Relaxed structures from a DFT study of PH3 adsorbed on fluorinated monoclinic HfO2(-111), with 18.3 F per nm²

They can include metastable forms and reference structures, such as a clean host or a free molecule. Learned potentials proposed many of the starting structures, and made any amorphous part.

A slab (F48H3Hf36O48P), relaxed in r2SCAN+rVV10 with the first 48 atoms held:
136
Lattice="11.8704 0 0 -4.9449 11.0328 0 0 0 28" pbc="T T F"
F 9.338 1.95 5.002
F 3.736 5.632 5
F -1.868 9.308 5
F 6.496 1.331 5.55
F 0.893 5.012 5.549
F 7.156 8.689 5.55
F 2.478 2.905 5.79
F 8.741 6.584 5.793
F 3.136 10.257 5.793
F -0.059 2.375 5.91
F 6.208 6.051 5.912
F 0.603 9.726 5.913
F 7.902 3.656 6.112
F 2.297 7.333 6.113
F -3.308 11.009 6.113
F 10.588 0.273 6.436
F 4.982 3.952 6.436
F -0.624 7.63 6.437
O 4.238 0.622 6.831
Hf 9.644 2.478 6.787
O -1.368 4.301 6.831
Hf 4.039 6.155 6.787
O 4.898 7.978 6.832
Hf -1.566 9.832 6.787
Hf 6.326 0.195 7.047
Hf 0.721 3.875 7.045
Hf 6.986 7.552 7.046
Hf 3.796 2.488 7.232
Hf -1.809 6.166 7.234
Hf 4.457 9.844 7.234
F 8.348 0.873 7.5
F 2.743 4.551 7.499
F -2.862 8.229 7.502
Hf 0.484 0.349 7.714
Hf 6.749 4.027 7.713
Hf 1.143 7.705 7.713
F 1.806 2.053 7.871
O 5.873 2.157 7.941
F 8.072 5.729 7.873
O 0.267 5.835 7.941
F 2.467 9.407 7.875
O 6.533 9.512 7.942
O -0.677 2.062 8.205
O 5.588 5.74 8.205
O -0.017 9.419 8.206
O 8.494 3.226 8.455
O 2.889 6.904 8.455
O -2.716 10.583 8.455
O 3.813 2.91 9.172
O -1.792 6.596 9.166
O 4.473 10.269 9.185
O 6.613 0.21 9.506
O 0.999 3.879 9.478
O 7.258 7.562 9.488
O 0.209 0.252 9.821
O 6.482 3.925 9.816
O 0.872 7.61 9.816
Hf 5.491 1.981 10.108
Hf -0.097 5.649 10.085
Hf 6.156 9.335 10.122
O -1.401 4.101 10.248
O 4.205 0.423 10.261
Hf -0.287 2.317 10.294
Hf 5.972 5.99 10.288
O 4.87 7.773 10.281
Hf 0.376 9.679 10.303
O 9.631 1.686 10.544
Hf 8.538 3.477 10.494
O 4.024 5.362 10.513
Hf 2.921 7.141 10.508
O -1.567 9.041 10.548
Hf -2.679 10.824 10.514
Hf 8.372 0.111 10.744
Hf 2.757 3.805 10.726
Hf -2.859 7.485 10.708
O 1.766 1.85 10.978
O 8.025 5.528 10.984
O 2.429 9.201 10.992
O 1.632 5.575 11.332
O -3.955 9.259 11.338
O 7.249 1.905 11.365
O -1.178 6.524 11.628
O 4.452 2.878 11.655
O 5.083 10.194 11.696
O -0.247 2.618 12.333
O 5.989 6.194 12.347
O 0.438 9.999 12.349
O 2.623 0.041 12.619
O 8.878 3.713 12.597
O 3.265 7.342 12.589
O -3.231 7.287 12.843
F 0.156 0.087 12.922
O 2.362 3.633 12.859
F 0.796 7.442 12.915
O 3.046 10.962 12.912
Hf 1.479 1.777 13.062
F 6.42 3.704 13.133
Hf 7.741 5.442 13.082
Hf 2.148 9.104 13.074
F -0.112 4.922 13.322
F 6.223 8.544 13.329
F 5.495 1.33 13.432
Hf 7.626 1.925 13.589
Hf -1.176 6.967 13.566
Hf 4.386 3.31 13.66
Hf 1.92 5.628 13.719
Hf -3.621 9.269 13.729
Hf 5.157 10.641 13.697
O 9.67 1.511 13.835
O -1.526 8.856 13.87
Hf -1.397 3.347 14.039
O 3.972 5.209 13.958
Hf 4.86 6.995 14.021
Hf -0.724 10.704 14.061
F 3.966 9.049 14.24
F 3.187 1.799 14.379
F -2.35 5.474 14.367
F 0.322 2.119 14.68
F 6.624 5.885 14.694
F 1.044 9.533 14.697
F 8.349 3.359 14.891
F 2.644 7.13 14.892
F 0.135 6.583 15.017
F 6.669 10.16 14.982
F -2.775 10.677 14.954
F 7.238 1.021 15.22
F 1.741 4.478 15.222
F 8.201 8.077 15.22
F 5.338 3.127 15.312
F 5.135 7.526 15.825
F 4.543 0.144 15.859
F -1.111 3.763 15.858
P 4.349 10.864 16.517
H 3.143 10.303 16.973
H 9.209 1.101 17.116
H 5.251 10.242 17.402

A slab (F48H3Hf36O48P), relaxed in r2SCAN+rVV10 with the first 48 atoms held:
136
Lattice="11.8704 0 0 -4.9449 11.0328 0 0 0 28" pbc="T T F"
F 9.338 1.95 5.002
F 3.736 5.632 5
F -1.868 9.308 5
F 6.496 1.331 5.55
F 0.893 5.012 5.549
F 7.156 8.689 5.55
F 2.478 2.905 5.79
F 8.741 6.584 5.793
F 3.136 10.257 5.793
F -0.059 2.375 5.91
F 6.208 6.051 5.912
F 0.603 9.726 5.913
F 7.902 3.656 6.112
F 2.297 7.333 6.113
F -3.308 11.009 6.113
F 10.588 0.273 6.436
F 4.982 3.952 6.436
F -0.624 7.63 6.437
O 4.238 0.622 6.831
Hf 9.644 2.478 6.787
O -1.368 4.301 6.831
Hf 4.039 6.155 6.787
O 4.898 7.978 6.832
Hf -1.566 9.832 6.787
Hf 6.326 0.195 7.047
Hf 0.721 3.875 7.045
Hf 6.986 7.552 7.046
Hf 3.796 2.488 7.232
Hf -1.809 6.166 7.234
Hf 4.457 9.844 7.234
F 8.348 0.873 7.5
F 2.743 4.551 7.499
F -2.862 8.229 7.502
Hf 0.484 0.349 7.714
Hf 6.749 4.027 7.713
Hf 1.143 7.705 7.713
F 1.806 2.053 7.871
O 5.873 2.157 7.941
F 8.072 5.729 7.873
O 0.267 5.835 7.941
F 2.467 9.407 7.875
O 6.533 9.512 7.942
O -0.677 2.062 8.205
O 5.588 5.74 8.205
O -0.017 9.419 8.206
O 8.494 3.226 8.455
O 2.889 6.904 8.455
O -2.716 10.583 8.455
O 3.812 2.912 9.183
O -1.792 6.588 9.174
O 4.474 10.274 9.166
O 6.598 0.207 9.487
O 1.008 3.888 9.506
O 7.264 7.556 9.479
O 0.212 0.254 9.817
O 6.474 3.929 9.82
O 0.876 7.603 9.817
Hf 5.496 1.98 10.12
Hf -0.114 5.658 10.11
Hf 6.169 9.326 10.085
O 4.864 7.778 10.248
O 4.211 0.418 10.283
Hf -0.285 2.324 10.302
O -1.401 4.1 10.261
Hf 5.978 5.994 10.293
Hf 0.367 9.668 10.288
O 9.643 1.686 10.548
Hf 8.531 3.469 10.514
O 4.026 5.363 10.542
Hf 2.933 7.154 10.493
O -1.581 9.039 10.513
Hf -2.684 10.818 10.508
Hf 8.351 0.131 10.707
Hf 2.766 3.788 10.742
Hf -2.848 7.483 10.727
O 1.768 1.845 10.992
O 8.032 5.527 10.979
O 2.419 9.206 10.984
O 7.255 1.905 11.337
O -3.974 9.253 11.332
O 1.644 5.582 11.366
O 5.086 10.201 11.628
O 4.423 2.839 11.694
O -1.153 6.556 11.657
O -0.222 2.644 12.349
O 6.018 6.296 12.332
O 0.382 9.87 12.348
O 8.887 3.718 12.619
O 3.272 7.39 12.597
O -2.341 11.018 12.589
O 3.033 10.965 12.842
F 0.135 0.087 12.914
O 2.386 3.606 12.911
F 6.421 3.765 12.923
O -3.244 7.311 12.86
Hf 1.488 1.748 13.074
Hf 7.744 5.454 13.061
F 0.815 7.381 13.139
Hf 2.135 9.12 13.081
F 5.562 1.188 13.327
F 6.152 8.6 13.321
F -0.111 5.007 13.434
Hf 2.022 5.601 13.589
Hf 5.087 10.645 13.565
Hf 7.589 1.914 13.728
Hf 4.496 3.284 13.695
Hf -1.22 6.988 13.662
Hf -3.687 9.306 13.72
O 4.066 5.188 13.834
O 9.684 1.501 13.869
Hf 4.868 7.024 14.039
O -1.635 8.886 13.961
Hf -0.746 10.671 14.02
Hf -1.384 3.349 14.061
F 3.305 1.692 14.239
F -2.419 5.476 14.379
F 3.913 9.153 14.366
F 0.384 2.18 14.697
F 6.587 5.798 14.68
F 1.019 9.563 14.694
F 2.748 7.034 14.893
F -2.965 10.81 14.891
F 6.008 2.802 14.982
F 8.434 3.322 14.954
F 6.397 10.261 15.016
F 7.542 0.722 15.219
F 1.634 4.697 15.221
F 8.004 8.156 15.222
F -0.272 6.804 15.315
F 4.469 0.169 15.826
F -1.063 3.821 15.859
F 5.159 7.448 15.856
P 3.686 3.495 16.513
H 2.483 2.924 16.963
H 3.592 4.757 17.128
H 4.591 2.864 17.388

A slab (F48H3Hf36O48P), relaxed in r2SCAN+rVV10 with the first 48 atoms held:
136
Lattice="11.8704 0 0 -4.9449 11.0328 0 0 0 28" pbc="T T F"
F 9.338 1.95 5.002
F 3.736 5.632 5
F -1.868 9.308 5
F 6.496 1.331 5.55
F 0.893 5.012 5.549
F 7.156 8.689 5.55
F 2.478 2.905 5.79
F 8.741 6.584 5.793
F 3.136 10.257 5.793
F -0.059 2.375 5.91
F 6.208 6.051 5.912
F 0.603 9.726 5.913
F 7.902 3.656 6.112
F 2.297 7.333 6.113
F -3.308 11.009 6.113
F 10.588 0.273 6.436
F 4.982 3.952 6.436
F -0.624 7.63 6.437
O 4.238 0.622 6.831
Hf 9.644 2.478 6.787
O -1.368 4.301 6.831
Hf 4.039 6.155 6.787
O 4.898 7.978 6.832
Hf -1.566 9.832 6.787
Hf 6.326 0.195 7.047
Hf 0.721 3.875 7.045
Hf 6.986 7.552 7.046
Hf 3.796 2.488 7.232
Hf -1.809 6.166 7.234
Hf 4.457 9.844 7.234
F 8.348 0.873 7.5
F 2.743 4.551 7.499
F -2.862 8.229 7.502
Hf 0.484 0.349 7.714
Hf 6.749 4.027 7.713
Hf 1.143 7.705 7.713
F 1.806 2.053 7.871
O 5.873 2.157 7.941
F 8.072 5.729 7.873
O 0.267 5.835 7.941
F 2.467 9.407 7.875
O 6.533 9.512 7.942
O -0.677 2.062 8.205
O 5.588 5.74 8.205
O -0.017 9.419 8.206
O 8.494 3.226 8.455
O 2.889 6.904 8.455
O -2.716 10.583 8.455
O 3.812 2.912 9.183
O -1.792 6.588 9.174
O 4.474 10.274 9.166
O 6.598 0.207 9.487
O 1.008 3.888 9.505
O 7.264 7.556 9.479
O 0.212 0.254 9.817
O 6.474 3.929 9.82
O 0.876 7.603 9.816
Hf 5.496 1.98 10.12
Hf -0.114 5.658 10.11
Hf 6.169 9.326 10.085
O 4.864 7.778 10.248
O 4.211 0.418 10.283
Hf -0.285 2.324 10.302
O -1.401 4.1 10.261
Hf 5.978 5.994 10.293
Hf 0.367 9.668 10.288
O 9.643 1.686 10.548
Hf 8.531 3.469 10.514
O 4.026 5.363 10.542
Hf 2.933 7.154 10.493
O -1.581 9.039 10.513
Hf -2.684 10.818 10.508
Hf 8.351 0.13 10.707
Hf 2.766 3.788 10.742
Hf -2.848 7.483 10.727
O 1.768 1.845 10.992
O 8.032 5.527 10.979
O 2.419 9.206 10.984
O 7.255 1.904 11.337
O -3.973 9.253 11.332
O 1.644 5.583 11.365
O 5.086 10.201 11.628
O 4.423 2.839 11.694
O -1.153 6.556 11.656
O -0.223 2.644 12.349
O 6.018 6.296 12.332
O 0.383 9.87 12.348
O 8.887 3.717 12.619
O 3.272 7.391 12.597
O -2.34 11.019 12.589
O 3.034 10.965 12.841
F 0.135 0.087 12.913
O 2.386 3.606 12.91
F 6.42 3.765 12.921
O -3.244 7.311 12.859
Hf 1.488 1.748 13.074
Hf 7.744 5.454 13.061
F 0.815 7.381 13.138
Hf 2.136 9.12 13.081
F 5.562 1.188 13.327
F 6.152 8.6 13.321
F -0.111 5.008 13.432
Hf 2.021 5.601 13.588
Hf 5.088 10.644 13.565
Hf 7.59 1.914 13.727
Hf 4.496 3.284 13.695
Hf -1.22 6.988 13.662
Hf -3.687 9.306 13.72
O 4.065 5.188 13.832
O 9.684 1.5 13.869
Hf 4.868 7.024 14.038
O -1.635 8.887 13.962
Hf -0.745 10.672 14.02
Hf -1.384 3.348 14.06
F 3.305 1.694 14.24
F -2.419 5.476 14.378
F 3.914 9.152 14.367
F 0.384 2.178 14.697
F 6.586 5.796 14.679
F 1.019 9.562 14.694
F 2.747 7.034 14.892
F -2.963 10.809 14.891
F 6.008 2.804 14.98
F 8.435 3.321 14.954
F 6.4 10.26 15.015
F 7.541 0.722 15.218
F 1.633 4.697 15.22
F 8.003 8.154 15.222
F -0.27 6.804 15.314
F 4.472 0.173 15.825
F -1.062 3.822 15.858
F 5.156 7.443 15.857
P 3.691 3.51 16.514
H 2.49 2.945 16.976
H 3.598 4.783 17.107
H 4.599 2.894 17.397

A slab (F48H3Hf36O48P), relaxed in r2SCAN+rVV10 with the first 48 atoms held:
136
Lattice="11.8704 0 0 -4.9449 11.0328 0 0 0 28" pbc="T T F"
F 9.338 1.95 5.002
F 3.736 5.632 5
F -1.868 9.308 5
F 6.496 1.331 5.55
F 0.893 5.012 5.549
F 7.156 8.689 5.55
F 2.478 2.905 5.79
F 8.741 6.584 5.793
F 3.136 10.257 5.793
F -0.059 2.375 5.91
F 6.208 6.051 5.912
F 0.603 9.726 5.913
F 7.902 3.656 6.112
F 2.297 7.333 6.113
F -3.308 11.009 6.113
F 10.588 0.273 6.436
F 4.982 3.952 6.436
F -0.624 7.63 6.437
O 4.238 0.622 6.831
Hf 9.644 2.478 6.787
O -1.368 4.301 6.831
Hf 4.039 6.155 6.787
O 4.898 7.978 6.832
Hf -1.566 9.832 6.787
Hf 6.326 0.195 7.047
Hf 0.721 3.875 7.045
Hf 6.986 7.552 7.046
Hf 3.796 2.488 7.232
Hf -1.809 6.166 7.234
Hf 4.457 9.844 7.234
F 8.348 0.873 7.5
F 2.743 4.551 7.499
F -2.862 8.229 7.502
Hf 0.484 0.349 7.714
Hf 6.749 4.027 7.713
Hf 1.143 7.705 7.713
F 1.806 2.053 7.871
O 5.873 2.157 7.941
F 8.072 5.729 7.873
O 0.267 5.835 7.941
F 2.467 9.407 7.875
O 6.533 9.512 7.942
O -0.677 2.062 8.205
O 5.588 5.74 8.205
O -0.017 9.419 8.206
O 8.494 3.226 8.455
O 2.889 6.904 8.455
O -2.716 10.583 8.455
O 3.812 2.912 9.183
O -1.792 6.588 9.174
O 4.473 10.274 9.166
O 6.598 0.207 9.487
O 1.008 3.888 9.506
O 7.264 7.556 9.479
O 0.212 0.254 9.817
O 6.474 3.929 9.82
O 0.876 7.603 9.816
Hf 5.495 1.98 10.12
Hf -0.114 5.658 10.11
Hf 6.169 9.326 10.085
O 4.864 7.778 10.248
O 4.21 0.417 10.283
Hf -0.285 2.324 10.302
O -1.401 4.1 10.261
Hf 5.978 5.994 10.293
Hf 0.367 9.668 10.289
O 9.643 1.686 10.548
Hf 8.531 3.469 10.514
O 4.026 5.363 10.543
Hf 2.932 7.154 10.493
O -1.581 9.039 10.513
Hf -2.684 10.818 10.508
Hf 8.351 0.13 10.708
Hf 2.766 3.788 10.743
Hf -2.848 7.482 10.727
O 1.768 1.845 10.992
O 8.032 5.527 10.979
O 2.419 9.206 10.985
O 7.255 1.904 11.337
O -3.974 9.253 11.332
O 1.644 5.582 11.365
O 5.086 10.202 11.628
O 4.423 2.839 11.694
O -1.153 6.555 11.656
O -0.223 2.643 12.349
O 6.018 6.295 12.332
O 0.383 9.87 12.348
O 8.888 3.718 12.619
O 3.272 7.39 12.597
O -2.34 11.019 12.589
O 3.033 10.965 12.842
F 0.135 0.087 12.914
O 2.386 3.606 12.911
F 6.421 3.765 12.924
O -3.244 7.31 12.86
Hf 1.488 1.748 13.074
Hf 7.744 5.454 13.062
F 0.815 7.381 13.138
Hf 2.135 9.119 13.082
F 5.562 1.188 13.328
F 6.152 8.6 13.321
F -0.111 5.008 13.434
Hf 2.022 5.601 13.588
Hf 5.087 10.644 13.566
Hf 7.589 1.914 13.728
Hf 4.496 3.285 13.697
Hf -1.221 6.988 13.662
Hf -3.687 9.306 13.72
O 4.065 5.188 13.834
O 9.684 1.501 13.869
Hf 4.868 7.024 14.038
O -1.635 8.887 13.961
Hf -0.746 10.671 14.02
Hf -1.384 3.348 14.061
F 3.305 1.693 14.239
F -2.419 5.476 14.379
F 3.913 9.152 14.367
F 0.384 2.18 14.697
F 6.587 5.798 14.68
F 1.019 9.563 14.695
F 2.747 7.035 14.892
F -2.965 10.81 14.891
F 6.008 2.803 14.982
F 8.434 3.322 14.953
F 6.397 10.26 15.016
F 7.542 0.723 15.219
F 1.632 4.699 15.221
F 8.004 8.156 15.222
F -0.272 6.806 15.316
F 4.468 0.17 15.826
F -1.064 3.821 15.859
F 5.157 7.446 15.857
P 3.688 3.502 16.512
H 2.484 2.934 16.963
H 3.596 4.767 17.123
H 4.594 2.872 17.386
